Relaxed crystal structures

Li2Co2GeO5 (Cc), relaxed in r2SCAN+U:
{"group": "Cc", "cell": {"a": 10.642, "b": 5.507, "c": 8.151, "beta": 111.12}, "sites": [["Ge", "4a", 0, 0.8349, 0], ["Co", "4a", 0.1082, 0.3231, 0.2013], ["Li", "4a", 0.2059, 0.8466, 0.3981], ["Co", "4a", 0.3037, 0.3299, 0.5925], ["Li", "4a", 0.4036, 0.8315, 0.8], ["O", "4a", 0.861, 0.83, 0.0685], ["O", "4a", 0.9549, 0.3194, 0.2956], ["O", "4a", 0.0481, 0.8649, 0.4781], ["O", "4a", 0.1354, 0.325, 0.6574], ["O", "4a", 0.2549, 0.8303, 0.8738]]}

Li2Co2GeO5 (P-1), relaxed in r2SCAN+U:
{"group": "P-1", "cell": {"a": 5.179, "b": 5.058, "c": 7.814, "alpha": 109.64, "beta": 77.18, "gamma": 80.91}, "sites": [["Co", "1a", 0, 0, 0], ["Co", "1f", 0.5, 0, 0.5], ["Co", "2i", 0.804, 0.3999, 0.3984], ["Ge", "2i", 0.3993, 0.2044, 0.198], ["Li", "2i", 0.7019, 0.6009, 0.0955], ["Li", "2i", 0.1222, 0.7875, 0.2885], ["O", "2i", 0.3685, 0.8226, 0.0399], ["O", "2i", 0.0845, 0.3825, 0.1553], ["O", "2i", 0.7134, 0.0179, 0.2447], ["O", "2i", 0.4514, 0.572, 0.3389], ["O", "2i", 0.1768, 0.1889, 0.4217]]}

LiCo2GeO5 (P-1), relaxed in r2SCAN+U:
{"group": "P-1", "cell": {"a": 4.974, "b": 5.136, "c": 7.732, "alpha": 111.18, "beta": 78.7, "gamma": 79.61}, "sites": [["Co", "1a", 0, 0, 0], ["Co", "1f", 0.5, 0, 0.5], ["Co", "2i", 0.7993, 0.3945, 0.4037], ["Ge", "2i", 0.3897, 0.2081, 0.2002], ["Li", "2i", 0.7094, 0.5907, 0.0973], ["O", "2i", 0.3881, 0.8147, 0.0338], ["O", "2i", 0.0466, 0.3785, 0.172], ["O", "2i", 0.7137, 0.0398, 0.2568], ["O", "2i", 0.4616, 0.5709, 0.3603], ["O", "2i", 0.1612, 0.2387, 0.437]]}
